Relaxed surfaces of BiAl2S4 (P4/nnc)

Miller indices refer to the conventional cell with roughly a = 7.4 Å, c = 11.8 Å. A slab's termination, or an adsorbate's site, needn't be the most stable one. Unless it was free, the lattice is the bulk crystal's, which may come from another functional.

A (100) slab (16 Al, 8 Bi and 32 S atoms), relaxed in r2SCAN+rVV10:
56
Lattice="7.511 0 0 0 11.892 0 0 0 28.1636" pbc="T T F"
S 4.451 7.37 7.187
S 6.816 10.468 7.187
S 4.382 1.559 7.386
S 6.885 4.387 7.386
Al 5.633 8.919 8.261
Al 5.601 5.99 8.431
Al 5.666 11.848 8.431
Al 5.633 2.973 8.629
Bi 1.909 1.401 8.664
Bi 1.847 4.545 8.664
S 6.874 7.472 9.615
S 4.392 10.366 9.615
S 6.795 1.433 9.789
S 4.472 4.513 9.789
S 3.064 1.468 11.011
S 0.691 4.478 11.011
S 3.065 7.441 10.979
S 0.691 10.397 10.979
Bi 5.663 7.357 12.058
Bi 5.604 10.481 12.058
Al 1.878 8.919 12.212
Al 1.878 2.973 12.274
Al 1.94 5.975 12.26
Al 1.815 11.863 12.26
S 0.654 1.497 13.425
S 3.102 4.449 13.425
S 0.676 7.435 13.424
S 3.08 10.403 13.424
S 4.431 1.489 14.74
S 6.835 4.457 14.74
S 4.409 7.443 14.739
S 6.857 10.394 14.739
Al 5.696 0.029 15.903
Al 5.571 5.917 15.903
Al 5.633 8.919 15.89
Al 5.633 2.973 15.952
Bi 1.907 1.411 16.105
Bi 1.848 4.535 16.105
S 6.82 1.495 17.185
S 4.446 4.451 17.185
S 6.82 7.414 17.152
S 4.447 10.424 17.152
S 3.039 7.379 18.375
S 0.716 10.459 18.375
S 3.119 1.526 18.549
S 0.637 4.42 18.549
Bi 5.664 7.347 19.5
Al 1.878 8.919 19.535
Bi 5.602 10.491 19.5
Al 1.845 0.044 19.733
Al 1.91 5.902 19.733
Al 1.878 2.973 19.903
S 0.626 7.505 20.778
S 3.129 10.333 20.778
S 0.695 1.424 20.976
S 3.06 4.522 20.976

A (210) slab (32 Al, 16 Bi and 64 S atoms), relaxed in r2SCAN+rVV10:
112
Lattice="11.892 0 0 0 16.7951 0 0 0 29.5756" pbc="T T F"
S 7.354 13.061 7.226
S 1.502 13.269 7.458
Bi 4.399 15.854 7.654
Bi 1.245 15.83 7.794
S 10.435 10.946 8.293
S 4.36 10.99 8.491
Al 8.897 12.504 8.747
S 10.551 1.272 8.899
Al 6.005 12.531 8.853
S 4.386 1.243 8.996
Al 11.776 12.497 9.018
Al 2.949 12.595 9.114
S 10.355 14.206 9.395
S 4.5 14.199 9.624
S 7.445 16.034 9.992
S 1.448 15.941 10.34
Al 8.946 0.96 10.441
S 7.458 12.017 10.503
S 7.358 6.526 10.598
Al 6.048 0.888 10.669
Al 11.813 0.962 10.659
S 1.568 6.487 10.702
S 1.422 12.126 10.657
Al 2.982 0.821 10.78
Bi 1.412 9.2 10.846
Bi 4.562 9.254 10.849
S 7.446 2.535 10.904
S 1.531 2.457 11.161
S 10.424 4.281 11.576
S 4.439 4.291 11.789
Al 8.906 5.838 12.05
Bi 7.354 14.283 12.141
S 10.312 0.37 12.23
Al 11.842 5.807 12.224
Al 6.015 5.892 12.2
Bi 10.462 14.367 12.169
S 4.543 0.304 12.261
S 4.46 11.399 12.343
S 10.404 11.469 12.33
Al 2.98 5.892 12.376
S 10.397 7.498 12.73
S 4.493 7.49 12.94
S 7.437 9.32 13.365
S 1.46 9.282 13.453
S 7.49 5.274 13.816
S 1.435 5.389 13.923
Al 8.914 10.93 13.941
Al 2.97 10.914 14.025
Al 5.993 10.901 14.027
Al 11.844 10.975 13.972
S 1.506 16.496 14.002
S 7.428 16.516 13.991
Bi 1.414 2.604 14.082
Bi 4.549 2.663 14.074
S 1.498 12.528 14.502
S 7.436 12.555 14.491
S 4.456 14.317 15.085
S 10.394 14.344 15.074
Bi 7.343 7.414 15.502
Bi 10.478 7.474 15.493
Al 5.899 15.972 15.549
S 4.464 10.356 15.584
S 10.386 10.377 15.574
Al 0.048 15.897 15.603
Al 2.978 15.943 15.634
Al 8.922 15.959 15.551
S 10.457 4.688 15.652
S 4.402 4.803 15.76
S 10.432 0.795 16.122
S 4.455 0.757 16.21
S 7.399 2.587 16.636
S 1.495 2.579 16.845
Al 8.912 4.185 17.199
S 1.488 15.403 17.245
S 7.432 15.473 17.232
S 1.58 9.707 17.346
S 7.349 9.774 17.315
Al 5.877 4.185 17.376
Al 0.05 4.27 17.351
Bi 1.43 12.505 17.407
Bi 4.538 12.589 17.434
Al 2.986 4.239 17.525
S 7.453 5.786 17.787
S 1.468 5.796 17.999
S 10.361 7.62 18.415
Bi 7.33 0.824 18.727
Bi 10.48 0.878 18.73
S 4.446 7.543 18.672
Al 8.91 9.256 18.795
S 10.324 3.59 18.873
Al 0.079 9.115 18.917
Al 5.844 9.189 18.906
S 10.47 14.746 18.919
S 4.534 3.551 18.978
Al 2.946 9.117 19.134
S 4.434 14.855 19.073
S 10.444 10.931 19.236
S 4.447 10.839 19.584
S 7.392 12.673 19.951
S 1.537 12.666 20.18
Al 8.943 14.278 20.461
S 7.506 8.834 20.58
Al 0.116 14.376 20.557
S 1.341 8.805 20.676
Al 5.887 14.341 20.723
Al 2.995 14.368 20.829
S 7.532 15.882 21.085
S 1.457 15.926 21.283
Bi 10.647 11.042 21.781
Bi 7.493 11.018 21.922
S 10.39 13.603 22.117
S 4.538 13.811 22.35

A (110) slab (16 Al, 8 Bi and 32 S atoms), relaxed in r2SCAN+rVV10:
56
Lattice="10.6221 0 0 0 11.892 0 0 0 25.0821" pbc="T T F"
Bi 0.011 7.344 7.735
Bi 10.611 10.494 7.735
S 8.047 1.374 8.118
S 2.576 4.572 8.118
S 8.112 7.493 8.254
S 2.51 10.345 8.254
S 4.387 1.487 9.693
Al 2.748 2.995 9.698
Al 7.874 2.951 9.698
S 6.235 4.459 9.693
S 0.967 1.496 9.805
S 9.655 4.45 9.805
Al 7.869 0.082 9.868
Al 2.754 5.864 9.868
S 4.343 7.473 9.937
S 6.279 10.365 9.937
Al 2.739 0.095 9.959
Al 7.883 5.851 9.959
S 0.943 7.397 10.123
Al 2.664 8.926 10.066
Al 7.958 8.912 10.066
S 9.679 10.441 10.123
S 7.908 1.565 11.568
S 2.714 4.381 11.568
S 7.97 7.363 11.649
S 2.652 10.475 11.649
Bi 10.568 1.413 12.384
Bi 0.054 4.533 12.384
Bi 5.257 7.359 12.698
Bi 5.365 10.479 12.698
S 2.659 1.417 13.433
S 7.963 4.529 13.433
S 2.597 7.511 13.514
S 8.026 10.327 13.514
S 6.254 1.451 14.959
Al 2.647 2.966 15.016
Al 7.975 2.98 15.016
S 4.368 4.495 14.959
S 9.654 1.527 15.145
S 0.968 4.419 15.145
Al 8.05 6.041 15.123
Al 2.572 11.797 15.123
Al 2.557 6.028 15.214
Al 8.065 11.81 15.214
S 6.279 7.442 15.277
S 4.344 10.396 15.277
S 9.698 7.433 15.389
Al 2.563 8.897 15.384
Al 8.059 8.941 15.384
S 0.924 10.405 15.389
S 2.801 1.547 16.828
S 7.821 4.399 16.828
S 2.736 7.32 16.964
S 7.887 10.518 16.964
Bi 5.322 1.398 17.348
Bi 5.3 4.548 17.348
